Relaxed structures: Fm-3m Na2Se(111) on I4/mmm SrO2(001)

3 cells of Na2Se(111) on 5 of SrO2(001), with [10-1] along [110]; the film is strained by +4.9% and +0.9% in the plane and −1.6% along its normal. The learned potential PET-MAD placed the film on the substrate, for up to three pairs of terminations. DFT then relaxed up to 6 Å on each side of the interface, with the rest of the substrate held and the rest of the film rigid, and the same atoms of each slab alone.

The interface (30 Na, 60 O, 15 Se and 30 Sr atoms), relaxed in r2SCAN+rVV10:
135
Lattice="3.5317 3.5317 0 -10.595 7.0633 0 0 0 50.4" pbc="T T F"
O -3.536 3.525 6.537
O -0.004 3.525 6.537
O -7.067 7.056 6.537
O -3.535 7.056 6.537
O -7.067 10.588 6.537
Sr -1.77 1.759 7.336
Sr -5.301 5.291 7.336
Sr -1.77 5.291 7.336
Sr -8.833 8.822 7.336
Sr -5.301 8.822 7.336
O -3.535 3.525 8.045
O -0.003 3.525 8.045
O -7.067 7.057 8.045
O -3.535 7.057 8.045
O -7.066 10.588 8.045
O -1.775 1.771 9.889
O 1.756 1.771 9.889
O -5.307 5.303 9.889
O -1.775 5.303 9.889
O -5.307 8.835 9.889
Sr -3.536 3.532 10.64
Sr -0.005 3.532 10.64
Sr 3.527 3.532 10.64
Sr -7.068 7.064 10.64
Sr -3.536 7.064 10.64
O -1.766 1.766 11.38
O 1.766 1.766 11.38
O -5.298 5.298 11.38
O -1.766 5.298 11.38
O -5.298 8.829 11.38
O 0 0 13.203
O -3.532 3.532 13.203
O 0 3.532 13.203
O -7.063 7.063 13.203
O -3.532 7.063 13.203
Sr -1.766 1.766 13.952
Sr 1.766 1.766 13.952
Sr -5.298 5.298 13.952
Sr -1.766 5.298 13.952
Sr -5.298 8.829 13.952
O 0 0 14.701
O -3.532 3.532 14.701
O 0 3.532 14.701
O -7.063 7.063 14.701
O -3.532 7.063 14.701
O -1.766 1.766 16.523
O 1.766 1.766 16.523
O -5.298 5.298 16.523
O -1.766 5.298 16.523
O -5.298 8.829 16.523
Sr 0 0 17.272
Sr -3.532 3.532 17.272
Sr 0 3.532 17.272
Sr -7.063 7.063 17.272
Sr -3.532 7.063 17.272
O -1.766 1.766 18.021
O 1.766 1.766 18.021
O -5.298 5.298 18.021
O -1.766 5.298 18.021
O -5.298 8.829 18.021
O 0 0 19.843
O -3.532 3.532 19.843
O 0 3.532 19.843
O -7.063 7.063 19.843
O -3.532 7.063 19.843
Sr -1.772 1.745 20.6
Sr 1.756 1.773 20.6
Sr -5.285 5.306 20.597
Sr -1.772 5.288 20.583
Sr -5.279 8.839 20.573
O -3.532 3.502 21.328
O -0.038 3.519 21.335
O -7.04 7.099 21.325
O -3.504 7.082 21.33
O -7.055 10.581 21.33
O 1.723 1.771 23.148
O -5.231 5.37 23.123
O -1.846 1.646 23.199
O -1.832 5.265 23.189
O -5.19 8.905 23.167
Sr -3.578 3.485 23.822
Sr -6.991 7.146 23.809
Sr -3.485 7.125 23.91
Sr -7.05 10.572 23.877
Sr -0.091 3.457 23.966
O -5.246 5.339 24.633
O -1.825 1.685 24.705
O -1.824 5.262 24.692
O -8.818 8.828 24.654
O -5.223 8.899 24.672
Na -3.003 5.111 26.84
Na 1.693 4.011 26.874
Na -7.94 6.101 26.882
Se -1.023 3.183 27.645
Se -7.065 8.951 27.649
Se -5.856 4.249 27.651
Na 0.865 1.158 28.615
Na -0.293 5.896 28.623
Na -5.093 6.961 28.612
Na -1.108 3.136 30.568
Na -5.861 4.279 30.57
Na -7.016 9.008 30.563
Se 0.84 1.149 31.509
Se -0.337 5.858 31.509
Se -5.046 7.035 31.509
Na 1.633 3.889 32.442
Na -3.076 5.066 32.442
Na -7.785 6.243 32.442
Na 0.835 1.155 34.403
Na -0.342 5.864 34.403
Na -5.051 7.042 34.403
Se 1.625 3.896 35.336
Se -3.084 5.073 35.336
Se -7.793 6.25 35.336
Na -1.114 3.104 36.269
Na -5.823 4.281 36.269
Na -7 8.99 36.269
Na 1.62 3.902 38.23
Na -3.089 5.08 38.23
Na -7.798 6.257 38.23
Se -1.122 3.111 39.164
Se -5.831 4.288 39.164
Se -7.008 8.997 39.164
Na 0.843 1.138 40.1
Na -0.335 5.847 40.1
Na -5.044 7.024 40.1
Na -1.123 3.126 42.039
Na -5.831 4.304 42.039
Na -7.009 9.012 42.039
Se 0.837 1.154 43.027
Se -0.34 5.863 43.027
Se -5.049 7.04 43.027
Na 1.626 3.897 43.828
Na -3.083 5.074 43.828
Na -7.791 6.252 43.828

The strained slab of Fm-3m Na2Se(111) alone (30 Na and 15 Se atoms), relaxed in r2SCAN+rVV10:
45
Lattice="3.5317 3.5317 0 -10.595 7.0633 0 0 0 30.24" pbc="T T F"
Na 1.633 3.891 6.639
Na -3.076 5.072 6.637
Na -7.787 6.247 6.638
Se -1.111 3.099 7.433
Se -5.817 4.28 7.431
Se -6.995 8.986 7.433
Na 0.858 1.139 8.406
Na -0.326 5.846 8.406
Na -5.034 7.024 8.406
Na -1.13 3.122 10.349
Na -5.84 4.299 10.348
Na -7.015 9.009 10.35
Se 0.84 1.153 11.284
Se -0.337 5.862 11.284
Se -5.046 7.04 11.284
Na 1.633 3.893 12.217
Na -3.076 5.07 12.217
Na -7.785 6.248 12.217
Na 0.835 1.16 14.178
Na -0.343 5.869 14.178
Na -5.051 7.046 14.178
Se 1.625 3.9 15.111
Se -3.084 5.077 15.111
Se -7.793 6.255 15.111
Na -1.114 3.108 16.045
Na -5.823 4.286 16.045
Na -7 8.994 16.045
Na 1.62 3.907 18.006
Na -3.089 5.084 18.006
Na -7.798 6.261 18.006
Se -1.122 3.115 18.939
Se -5.831 4.293 18.939
Se -7.008 9.002 18.939
Na 0.842 1.142 19.875
Na -0.335 5.851 19.875
Na -5.044 7.028 19.875
Na -1.123 3.131 21.814
Na -5.832 4.308 21.814
Na -7.009 9.017 21.814
Se 0.837 1.158 22.802
Se -0.34 5.867 22.802
Se -5.049 7.044 22.802
Na 1.626 3.901 23.603
Na -3.083 5.079 23.603
Na -7.791 6.256 23.603
